Relaxed surfaces of Ni2GeO4 (Fd-3m)

Miller indices refer to the conventional cell with roughly a = 8.2 Å. A slab's termination, or an adsorbate's site, needn't be the most stable one. Unless it was free, the lattice is the bulk crystal's, which may come from another functional.

A (100) slab (8 Ge, 16 Ni and 32 O atoms), relaxed in r2SCAN+rVV10+U:
56
Lattice="5.8106 0 0 0 5.8106 0 0 0 30.415" pbc="T T F"
O 1.448 1.591 6.901
O 1.448 4.219 6.901
Ni 2.181 0 7.125
Ge 1.48 2.905 7.985
O 2.904 0 9.008
O 3.003 2.905 9.005
O 5.795 2.905 9.031
O 5.799 0 9.104
Ni 4.411 1.415 9.093
Ni 4.411 4.396 9.093
Ge 1.443 0 10.078
O 1.489 1.459 11.095
O 4.377 1.451 11.113
Ni 0.028 2.905 11.09
Ni 2.936 2.905 11.079
O 1.489 4.352 11.095
O 4.377 4.36 11.113
Ge 4.383 0 12.139
O 0.029 0 13.151
O 2.931 0 13.159
Ni 1.483 1.457 13.152
O 0.026 2.905 13.151
O 2.936 2.905 13.151
Ni 1.483 4.354 13.152
Ge 4.385 2.905 14.178
Ni 0.028 0 15.204
Ni 2.934 0 15.209
O 1.481 1.455 15.209
O 4.387 1.455 15.205
O 1.481 4.356 15.209
O 4.387 4.356 15.205
Ge 1.48 2.905 16.236
O 0.026 0 17.256
O 2.935 0 17.264
Ni 4.388 1.457 17.262
O 0.03 2.905 17.263
O 2.931 2.905 17.263
Ni 4.388 4.354 17.262
Ge 1.477 0 18.275
O 1.472 1.45 19.3
O 4.394 1.46 19.318
Ni 0.031 2.905 19.335
Ni 2.933 2.905 19.326
O 1.472 4.36 19.3
O 4.394 4.351 19.318
Ge 4.348 0 20.334
O 2.895 0 21.312
Ni 1.508 1.416 21.322
Ni 1.508 4.394 21.322
O 5.81 0 21.398
O 0.102 2.905 21.408
O 2.892 2.905 21.389
Ge 4.391 2.905 22.431
Ni 5.099 0 23.287
O 4.368 1.591 23.515
O 4.368 4.219 23.515

A (100) slab (8 Ge, 16 Ni and 32 O atoms, net moment 2 μB), relaxed in r2SCAN+rVV10+U with the first 21 atoms held:
56
Lattice="5.8106 0 0 0 5.8106 0 0 0 29.3892" pbc="T T F"
O 1.453 1.451 12.125
O 4.358 1.451 12.127
Ni 0 2.905 12.126
Ni 2.905 2.905 12.126
O 1.453 4.36 12.125
O 4.358 4.36 12.127
Ge 4.358 0 13.153
O 2.907 0 14.179
O 5.809 0 14.179
Ni 1.453 1.453 14.18
O 2.907 2.905 14.182
O 5.809 2.905 14.182
Ni 1.453 4.358 14.18
Ge 4.358 2.905 15.207
Ni 0 0 16.235
Ni 2.905 0 16.235
O 1.453 1.455 16.236
O 4.358 1.455 16.233
O 1.453 4.356 16.236
O 4.358 4.356 16.233
Ge 1.453 2.905 17.262
Ge 4.358 2.905 6.926
O 4.358 1.417 8.001
O 1.453 1.454 7.989
O 1.453 4.357 7.989
O 4.358 4.394 8.001
Ni 0.058 0 8.09
Ni 2.847 0 8.09
Ge 1.453 2.905 9.01
O 0 0 10.092
O 2.905 0 10.092
Ni 4.358 1.458 10.064
O 0.001 2.905 10.06
O 2.904 2.905 10.06
Ni 4.358 4.353 10.064
Ge 1.453 0 11.112
O 2.92 0 18.273
O 5.796 0 18.273
Ni 4.358 1.457 18.303
O 2.91 2.905 18.287
O 5.806 2.905 18.287
Ni 4.358 4.354 18.303
Ge 1.453 0 19.261
O 1.453 1.446 20.271
O 1.453 4.365 20.271
O 4.358 1.455 20.4
Ni 0.007 2.905 20.361
Ni 2.898 2.905 20.361
O 4.358 4.356 20.4
Ge 4.358 0 21.438
Ni 1.453 1.427 22.283
O 0.301 2.905 22.332
O 2.604 2.905 22.332
Ni 1.453 4.384 22.283
O 0.087 0 22.373
O 2.818 0 22.373

A (210) slab (12 Ge, 24 Ni and 48 O atoms), relaxed in r2SCAN+rVV10+U with the first 34 atoms held:
84
Lattice="8.2175 0 0 4.1087 9.1874 0 0 0 25.0049" pbc="T T F"
O 2.053 2.754 10.666
Ni 4.109 2.756 10.665
O 6.165 2.758 10.664
Ni 6.163 7.35 10.665
O 8.219 7.349 10.663
O 4.107 7.351 10.667
Ge 1.027 1.378 11.124
O 2.053 0.002 11.583
Ni 4.109 0 11.584
Ni 2.054 4.594 11.584
O 4.11 4.594 11.586
O 8.216 4.593 11.582
O 10.273 9.186 11.584
Ge 11.299 7.809 12.043
O 4.107 1.838 12.504
Ni 6.163 1.837 12.502
O 8.219 1.837 12.501
O 6.162 6.429 12.503
Ni 8.217 6.431 12.502
O 10.273 6.433 12.502
Ge 5.136 5.053 12.962
O 2.056 3.673 13.422
O 6.162 3.677 13.421
Ni 8.217 3.675 13.421
O 4.107 8.268 13.419
Ni 6.163 8.269 13.421
O 8.219 8.269 13.423
Ge 3.082 2.297 13.881
O 2.056 0.921 14.339
O 6.162 0.917 14.341
Ni 8.217 0.919 14.34
O 4.11 5.512 14.338
O 8.216 5.513 14.342
Ni 10.272 5.512 14.34
O 5.979 3.994 6.603
O 4.076 1.424 6.913
Ni 7.546 4.686 7.245
Ge 5.09 2.778 7.512
O 8.215 6.359 7.846
O 1.815 2.011 7.922
O 6.365 1.716 8.038
O 4.353 6.578 7.971
Ni 6.2 6.642 7.963
Ni 8.193 1.897 8.13
Ge 3.068 0.813 8.259
O 6.282 8.506 8.541
O 4.082 3.618 8.76
O 8.168 3.754 8.84
O 10.244 8.203 8.829
Ni 2.026 3.686 8.855
Ni 4.021 8.21 8.851
Ge 9.232 6.864 9.238
Ni 4.127 5.525 9.631
Ni 6.122 0.801 9.731
O 4.075 0.967 9.738
O 6.187 5.541 9.727
O 10.276 5.475 9.697
O 8.208 0.862 9.793
Ge 7.142 4.155 10.261
Ge 9.232 8.728 14.772
O 4.136 2.783 15.248
O 8.244 2.729 15.272
Ni 6.201 2.795 15.316
Ni 4.081 7.312 15.342
O 6.144 7.402 15.28
O 10.219 7.357 15.286
Ge 7.183 6.033 15.684
O 8.22 9.153 16.136
O 0.034 0.023 16.235
Ni 2.123 0.026 16.161
O 2.038 4.551 16.223
O 6.175 4.633 16.248
Ni 4.081 4.658 16.166
Ge 9.345 3.088 16.669
Ni 4.137 1.728 16.924
O 3.88 6.32 17.027
O 2.227 1.764 17.084
O 6.078 1.797 17.13
O 8.062 6.242 17.196
Ni 10.169 6.485 17.168
Ge 6.883 0.266 17.301
Ni 7.231 4.651 17.914
O 8.422 3.303 18.121
O 10.29 8.237 18.199

A (311) slab (20 Ge, 40 Ni and 80 O atoms), relaxed in r2SCAN+rVV10+U:
140
Lattice="10.0643 0 0 -3.3548 11.1265 0 0 0 26.3683" pbc="T T F"
Ni 0.92 10.901 7.317
O 4.332 4.201 7.478
O 3.437 7.258 7.476
O 5.031 1.473 7.561
O -0.774 4.312 7.566
O -2.479 9.87 7.582
O 2.491 9.906 7.562
O 0.175 1.591 7.768
O -1.474 7.113 7.756
Ni 4.701 5.967 8.099
Ni 6.639 0.492 8.211
Ge 7.796 3.89 8.236
Ge 6.09 9.391 8.237
Ni 1.619 0.519 8.279
Ni 0.878 3.304 8.261
Ni 0.048 6.072 8.259
Ni -0.873 8.801 8.269
Ge 4.244 2.819 8.464
Ge 2.582 8.348 8.463
O 2.581 2.257 8.813
O 7.534 2.252 8.775
O 1.655 5.047 8.838
O 6.674 5.077 8.788
O 5.861 7.78 8.795
O 0.888 7.889 8.808
O 5.002 10.637 8.778
O -0.064 10.602 8.891
Ni 9.267 1.291 9.43
Ni 7.579 6.817 9.405
O 4.166 5.805 10.047
O 0.841 0.224 10.137
O 5.856 0.251 10.068
O 5.061 3.018 10.076
O -0.015 3.056 10.128
O -0.84 5.789 10.124
O -1.69 8.622 10.133
O 3.376 8.63 10.075
Ge 2.476 5.295 10.347
Ge 0.832 10.875 10.432
Ni 1.686 2.036 10.687
Ni 6.703 2.013 10.712
Ni 5.84 4.81 10.68
Ni 0.011 7.58 10.68
Ni 5.007 7.555 10.684
Ni 4.18 10.379 10.715
Ge -0.822 4.306 11.081
Ge -2.505 9.862 11.092
O 3.347 1.006 11.334
O 8.38 1.01 11.315
O 2.513 3.795 11.32
O 7.545 3.794 11.302
O 1.678 6.573 11.313
O 6.695 6.569 11.303
O 0.832 9.357 11.327
O 5.865 9.352 11.3
Ni 4.197 2.79 11.909
Ni 2.525 8.341 11.904
O 0.833 1.768 12.555
O 5.872 1.766 12.573
O 0.002 4.552 12.62
O 5.036 4.557 12.566
O -0.846 7.332 12.552
O 4.198 7.331 12.568
O -1.674 10.116 12.625
O 3.352 10.121 12.577
Ge 7.539 6.822 12.845
Ge 9.222 1.266 12.868
Ni 2.511 0.762 13.202
Ni 1.677 3.541 13.184
Ni 6.709 3.541 13.184
Ni 0.847 6.318 13.168
Ni 0 9.104 13.184
Ni 5.032 9.104 13.185
Ge 5.881 0.259 13.524
Ge 4.197 5.815 13.501
O 3.353 2.53 13.75
O 1.675 8.091 13.744
O 8.383 2.524 13.804
O 2.522 5.312 13.814
O 7.547 5.316 13.796
O 6.714 8.086 13.793
O 0.847 10.876 13.818
O 5.867 10.876 13.8
Ni -0.841 4.29 14.46
Ni -2.524 9.866 14.466
O 0.842 3.286 15.049
O 0.008 6.073 15.034
O -0.83 8.851 15.043
O 1.678 0.507 15.056
O 6.726 0.513 15.066
O 5.874 3.288 15.068
O 5.038 6.071 15.055
O 4.201 8.856 15.069
Ge 4.177 2.777 15.288
Ge 2.506 8.346 15.276
Ni 7.581 2.271 15.69
Ni 1.667 5.045 15.683
Ni 6.715 5.07 15.657
Ni 5.887 7.828 15.654
Ni -0.01 10.627 15.692
Ni 5.057 10.653 15.683
Ge -0.829 7.333 15.937
Ge 0.88 1.785 16.021
O 4.195 1.293 16.244
O 3.372 4.026 16.243
O 2.51 6.858 16.229
O 1.694 9.586 16.237
O 9.254 1.275 16.32
O 8.358 4.063 16.294
O 7.565 6.831 16.302
O 6.69 9.577 16.295
Ni 4.145 5.794 16.942
Ni 5.842 0.265 16.966
O 1.702 2.031 17.529
O 0.062 7.602 17.478
O 6.744 2.007 17.582
O 0.777 4.824 17.556
O 5.884 4.833 17.593
O 5.063 7.569 17.592
O -0.886 10.317 17.562
O 4.207 10.428 17.574
Ge -0.887 4.259 17.905
Ge -2.58 9.86 17.907
Ni 3.31 1.01 18.109
Ge 5.621 3.194 18.128
Ni 2.476 3.771 18.109
Ni 1.741 6.561 18.095
Ge 3.974 8.816 18.127
Ni 0.875 9.4 18.099
Ni 6.785 6.59 18.16
Ni 8.718 1.112 18.268
O 3.178 5.487 18.607
O 1.476 11.09 18.612
O 4.131 2.769 18.806
O -1.679 5.598 18.813
O -2.495 8.304 18.813
O 2.485 8.336 18.791
O 9.094 2.876 18.89
O 6.63 10.951 18.893
Ni -0.931 7.298 19.049

A (310) slab (16 Ge, 32 Ni and 64 O atoms), relaxed in r2SCAN+rVV10+U:
112
Lattice="8.2175 0 0 0 12.993 0 0 0 24.3744" pbc="T T F"
O 4.07 12.302 6.758
O 4.045 5.845 6.887
Ni 2.172 6.012 7.289
O 6.176 1.498 7.522
Ni 4.26 1.148 7.591
O 1.998 7.841 7.556
Ni 4.076 7.846 7.639
O 2.326 1.369 7.715
O 5.954 7.939 7.715
Ge 4.9 4.734 7.897
Ge 3.331 11.318 7.871
O 4.071 3.282 8.227
Ni 2.002 3.102 8.312
O 0.044 3.278 8.331
Ni 6.196 9.736 8.335
O 4.061 9.784 8.254
O 8.202 9.78 8.281
Ge 7.175 1.95 8.823
O 6.222 5.233 8.874
Ge 0.98 8.488 8.886
O 1.99 11.696 8.915
Ni 0.025 5.081 9.023
O 2.047 5.153 8.967
O 6.161 11.637 8.973
Ni 8.132 11.66 8.958
O 8.2 0.629 9.522
Ni 2.052 0.674 9.519
O 0.024 7.088 9.502
Ni 6.177 7.21 9.512
O 4.16 0.575 9.589
O 4.048 7.086 9.561
Ni 4.131 2.528 10.217
O 6.172 2.61 10.225
O 2.043 9.068 10.212
Ni 4.1 9.084 10.229
O 2.081 2.628 10.293
Ge 3.057 5.839 10.314
O 6.153 9.099 10.294
Ge 5.203 12.305 10.267
O 4.109 4.526 10.86
Ni 6.171 4.533 10.88
O 0.008 4.563 10.943
Ni 2.049 11.037 10.874
O 4.106 11.025 10.885
O 0.002 11.051 10.905
Ni 0.008 0.023 11.513
O 6.158 6.481 11.493
Ni 8.193 6.534 11.525
O 2.051 12.986 11.507
O 6.188 0 11.574
Ge 1.042 3.243 11.575
O 2.019 6.489 11.567
Ge 7.183 9.768 11.57
O 4.109 1.938 12.184
Ni 6.16 1.94 12.173
O 8.21 1.968 12.208
O 4.101 8.427 12.167
O 0.001 8.456 12.191
Ni 2.051 8.455 12.202
Ge 3.074 0.627 12.805
Ni 4.084 3.861 12.849
O 6.128 3.906 12.808
Ge 5.151 7.152 12.799
O 2.079 10.395 12.801
O 2.05 3.913 12.881
Ni 4.116 10.372 12.862
O 6.159 10.402 12.868
O 4.116 5.832 13.432
O 0 5.868 13.514
Ni 2.063 5.862 13.494
O 4.111 12.337 13.47
Ni 6.158 12.351 13.501
O 8.215 12.363 13.489
O 2.045 1.296 14.081
Ni 8.208 1.311 14.146
Ge 7.166 4.555 14.061
O 2.063 7.784 14.149
O 6.19 7.767 14.081
Ge 1.094 11.083 14.107
O 6.152 1.327 14.162
Ni 0.023 7.867 14.158
O 8.157 3.309 14.814
O 0.051 9.819 14.785
Ni 2.068 3.184 14.862
O 4.132 3.306 14.872
Ni 6.161 9.721 14.856
O 4.091 9.766 14.853
O 6.156 5.242 15.408
Ni 4.135 5.314 15.352
Ni 4.024 11.728 15.417
O 2.053 11.751 15.402
Ge 5.089 1.907 15.489
O 2.114 5.162 15.501
O 6.099 11.692 15.46
Ge 3.067 8.445 15.552
Ni 2.087 0.659 16.04
O 4.154 7.117 16.043
O 4.094 0.615 16.094
O 8.17 0.611 16.121
O 8.18 7.113 16.147
Ni 6.111 7.293 16.063
Ge 0.792 5.662 16.478
Ge 7.44 12.07 16.504
O 1.845 2.456 16.659
Ni 8.185 2.549 16.736
O 6.435 9.026 16.66
O 6.107 2.554 16.818
Ni 0.151 9.247 16.784
O 2.067 8.895 16.853
Ni 6.282 4.383 17.086
O 8.155 4.55 17.488
O 8.18 11.086 17.616

A (111) slab (12 Ge, 24 Ni and 48 O atoms), relaxed in r2SCAN+rVV10+U:
84
Lattice="5.8106 0 0 0 10.0643 0 0 0 28.2131" pbc="T T F"
Ni 3.07 5.152 7.431
Ni 1.496 7.532 7.423
Ni 4.769 0.973 7.484
O 5.786 6.645 8.044
O 3.04 1.583 8.07
O 4.468 4.144 8.084
O 1.545 4.267 8.057
O 1.292 9.259 8.066
O 4.173 9.312 8.07
O 2.962 6.794 8.286
O 0.297 1.791 8.36
Ge 0.075 4.991 8.713
Ge 2.706 10.063 8.771
Ni 2.93 3.211 9.226
Ni 5.591 8.443 9.216
Ge 0.032 1.702 10.057
Ge 2.867 6.713 10.073
O 0.01 5.021 10.499
O 2.906 5.006 10.515
O 1.379 7.567 10.501
O 2.804 10.054 10.548
O 1.507 2.539 10.603
O 4.341 2.512 10.569
O 4.329 7.573 10.561
O 5.747 10.048 10.556
Ni 1.458 4.198 11.732
Ni 4.349 4.189 11.713
Ni 5.784 6.714 11.711
Ni 1.386 9.219 11.735
Ni 4.311 9.238 11.746
Ni 2.9 1.675 11.76
O 1.425 0.831 12.93
O 4.338 0.834 12.946
O 2.902 3.361 12.933
O 5.796 3.352 12.918
O 1.431 5.883 12.903
O 4.327 5.878 12.906
O 2.862 8.385 12.923
O 5.765 8.381 12.934
Ge 5.793 1.679 13.525
Ge 2.879 6.712 13.522
Ni 5.781 5.037 14.099
Ni 2.876 10.06 14.128
Ge 2.888 3.353 14.701
Ge 5.784 8.386 14.706
O 2.892 1.681 15.309
O 5.808 1.672 15.294
O 1.433 4.2 15.28
O 4.33 4.203 15.297
O 2.859 6.717 15.294
O 5.766 6.712 15.304
O 1.422 9.22 15.321
O 4.335 9.214 15.323
Ni 1.444 0.844 16.515
Ni 4.364 0.835 16.496
Ni 5.806 3.358 16.465
Ni 1.405 5.861 16.482
Ni 4.292 5.879 16.494
Ni 2.877 8.384 16.515
O 4.415 2.494 17.622
O 0 0.025 17.713
O 2.916 0.012 17.727
O 1.437 2.52 17.655
O 2.841 5.048 17.671
O 5.71 5.044 17.679
O 1.423 7.525 17.669
O 4.282 7.53 17.726
Ge 2.938 3.329 18.169
Ge 5.77 8.383 18.164
Ni 0.022 1.821 18.998
Ni 2.695 6.655 19.004
Ge 2.977 0.043 19.511
Ge 5.621 5.034 19.455
O 3.207 3.237 19.865
O 0.038 8.303 19.946
O 1.56 0.885 20.141
O 4.443 0.77 20.172
O 0.159 3.451 20.151
O 1.274 5.795 20.154
O 4.202 5.825 20.162
O 2.867 8.456 20.185
Ni 1.885 4.081 20.742
Ni 4.368 7.554 20.806
Ni 0.154 9.957 20.803

A (100) slab (12 Ge, 24 Ni and 48 O atoms), relaxed in r2SCAN+rVV10+U with the first 34 atoms held:
84
Lattice="5.8106 0 0 0 5.8106 0 0 0 38.6325" pbc="T T F"
Ni 0 0 15.207
Ni 2.905 0 15.207
O 1.453 1.455 15.209
O 4.358 1.455 15.206
O 1.453 4.356 15.209
O 4.358 4.356 15.206
Ge 1.453 2.905 16.235
O 0.002 0 17.263
O 2.903 0 17.263
Ni 4.358 1.453 17.262
O 0.002 2.905 17.26
O 2.903 2.905 17.26
Ni 4.358 4.358 17.262
Ge 1.453 0 18.289
O 1.453 1.451 19.315
O 4.358 1.451 19.318
Ni 0 2.905 19.316
Ni 2.905 2.905 19.316
O 1.453 4.36 19.315
O 4.358 4.36 19.318
Ge 4.358 0 20.343
O 2.907 0 21.369
O 5.809 0 21.369
Ni 1.453 1.453 21.371
O 2.907 2.905 21.372
O 5.809 2.905 21.372
Ni 1.453 4.358 21.371
Ge 4.358 2.905 22.398
Ni 0 0 23.425
Ni 2.905 0 23.425
O 1.453 1.455 23.426
O 4.358 1.455 23.424
O 1.453 4.356 23.426
O 4.358 4.356 23.424
O 1.428 1.591 6.901
O 1.428 4.219 6.901
Ni 2.159 0 7.126
Ge 1.457 2.905 7.985
O 2.878 0 9.009
O 2.979 2.905 9.008
O 5.77 2.905 9.031
O 5.773 0 9.104
Ni 4.385 1.415 9.094
Ni 4.385 4.395 9.094
Ge 1.417 0 10.078
O 1.463 1.459 11.096
O 4.351 1.45 11.114
Ni 0.003 2.905 11.09
Ni 2.91 2.905 11.08
O 1.463 4.352 11.096
O 4.351 4.36 11.114
Ge 4.357 0 12.14
O 0.002 0 13.153
O 2.905 0 13.158
Ni 1.456 1.457 13.153
O 2.909 2.905 13.152
O 5.809 2.905 13.152
Ni 1.456 4.354 13.153
Ge 4.358 2.905 14.179
Ge 1.453 2.905 24.454
O 2.908 0 25.48
O 5.81 0 25.476
Ni 4.361 1.457 25.481
O 0.004 2.905 25.481
O 2.903 2.905 25.482
Ni 4.361 4.354 25.481
Ge 1.452 0 26.493
O 1.447 1.45 27.519
O 4.367 1.46 27.537
Ni 2.907 2.905 27.545
O 1.447 4.36 27.519
O 4.367 4.351 27.537
Ni 0.005 2.905 27.553
Ge 4.322 0 28.552
O 2.87 0 29.531
Ni 1.481 1.416 29.541
Ni 1.481 4.394 29.541
O 5.784 0 29.616
O 0.077 2.905 29.625
O 2.867 2.905 29.609
Ge 4.368 2.905 30.65
Ni 5.072 0 31.506
O 4.347 1.592 31.735
O 4.347 4.218 31.735
